Trigonal CsRbK2ZnP2 from first principles

CsRbK2ZnP2 was derived from Cs2K2BeAs2 (R-3m; itself a constructed crystal) by replacing 50% of the Cs by Rb in an ordered pattern, then replacing Be by Zn, then replacing As by P.

HSE06: hybrid DFT (our DFT code), gave the structure
r2SCAN: meta-GGA DFT (our DFT code), relaxed for itself
PBEsol+U: plane-wave DFT (VASP; U = 7.5 eV on Zn d), relaxed for itself
PET-OMat-S: machine-learned potential, relaxed for itself

Computing times, on virtual CPUs of a shared AMD EPYC server
Method | k-points | One run
HSE06 (our DFT code) | 5×5×5 | 51 s on 4 CPUs
r2SCAN (our DFT code) | 5×5×5 | 55 s on 1 CPU
PBEsol+U (VASP) | 5×5×5 | not given
r2SCAN+D4 (VASP) | 5×5×5 | not given
M05-2X (VASP) | 3×3×3 | not given
PET-OMat-S | n/a | under 1 s on 1 CPU
One run is the wall time to compute the 7-atom cell from scratch, at fixed geometry with those k-points, plus any analysis of its bands, orbitals and charges, which differs between methods.

The formation energy's elemental references include orthorhombic P.

The crystal is trigonal, R3m (No. 160, hexagonal axes), with a = 5.772 Å, c = 27.842 Å. Its sites are Zn 3a (0, 0, 0.9997); K 3a (0, 0, 0.3820), 3a (0, 0, 0.6175); P 3a (0, 0, 0.0790), 3a (0, 0, 0.9200); Rb 3a (0, 0, 0.2091); Cs 3a (0, 0, 0.7927).

Property | HSE06 | r2SCAN | PBEsol+U | PET-OMat-S
Band gap (eV) | 1.39 | 1.11 | 0.79 | n/a
Formation energy (eV/atom) | −0.417 | −0.510 | n/a | −0.395
Volume per atom (Å³) | 38.25 | 37.79 | 36.38 | 38.65
Bulk modulus (GPa) | n/a | n/a | n/a | 15
Harmonic-mean electron mass (m_e) | n/a | 0.304 | 0.271 | n/a
Harmonic-mean hole mass (m_e) | n/a | 1.62 | 1.48 | n/a

In HSE06 the gap is indirect. M05-2X typically makes a semiconductor's gap 2.1 eV too wide. The hybrid M05-2X in the program VASP disagrees on the band gap, giving 2.96 eV. rMS-RPBEl in the program VASP has no result, as its relaxation didn't settle in 14 steps.

At 0 K, HSE06 finds no imaginary vibration at the zone centre.